Relaxed structures from a DFT study of gaseous VCl3(NCO); name: trichloro(isocyanato)vanadium

They can include metastable forms and fragments. An ion may have rearranged or come apart. Learned potentials proposed many of the starting structures.

The neutral form of VCl3(NCO) (1 C, 3 Cl, 1 N, 1 O and 1 V atoms, doublet), relaxed in ωB97X-D3(BJ):
7
pbc="F F F"
V -0.526 0.112 0.784
Cl -2.357 -0.655 0.018
Cl -0.946 1.806 1.991
Cl 0.448 -1.356 1.977
O 1.697 -0.37 -2.537
C 1.129 0.007 -1.601
N 0.555 0.456 -0.631

The cation of VCl3(NCO) (1 C, 3 Cl, 1 N, 1 O and 1 V atoms, charge +1, singlet), relaxed in ωB97X-D3(BJ):
7
pbc="F F F"
V -0.419 -0.178 0.849
Cl -2.247 -1.049 0.504
Cl -0.67 1.578 1.885
Cl 0.768 -1.46 1.93
O 1.36 0.576 -2.759
C 0.87 0.375 -1.751
N 0.339 0.158 -0.659

The anion of VCl3(NCO) (1 C, 3 Cl, 1 N, 1 O and 1 V atoms, charge -1, triplet), relaxed in ωB97X-D3(BJ):
7
pbc="F F F"
V -0.616 -0.041 0.815
Cl -2.652 -0.686 0.157
Cl -0.726 1.972 1.78
Cl 0.225 -1.529 2.256
O 1.974 0.129 -2.615
C 1.257 0.094 -1.67
N 0.539 0.061 -0.725

The neutral form of VCl2(NCO) (1 C, 2 Cl, 1 N, 1 O and 1 V atoms, triplet), relaxed in ωB97X-D3(BJ):
6
pbc="F F F"
V 0.003 -0.883 0.718
Cl -1.782 -2.041 1.114
Cl 1.756 -1.363 1.893
O -0.013 2.39 -1.92
C 0.005 1.445 -1.246
N 0.03 0.451 -0.56

The cation of VCl2(NCO) (1 C, 2 Cl, 1 N, 1 O and 1 V atoms, charge +1, doublet), relaxed in ωB97X-D3(BJ):
6
pbc="F F F"
V 0.086 -1.118 0.322
Cl -1.654 -1.925 1.084
Cl 1.881 -1.615 1.213
O -0.187 2.66 -1.245
C -0.107 1.586 -0.879
N -0.018 0.413 -0.494

The anion of VCl2(NCO) (1 C, 2 Cl, 1 N, 1 O and 1 V atoms, charge -1, quartet), relaxed in ωB97X-D3(BJ):
6
pbc="F F F"
V 0.006 -0.782 0.976
Cl -1.809 -2.192 1.123
Cl 2.086 -1.467 1.688
O -0.146 2.353 -2.071
C -0.094 1.478 -1.261
N -0.044 0.61 -0.454
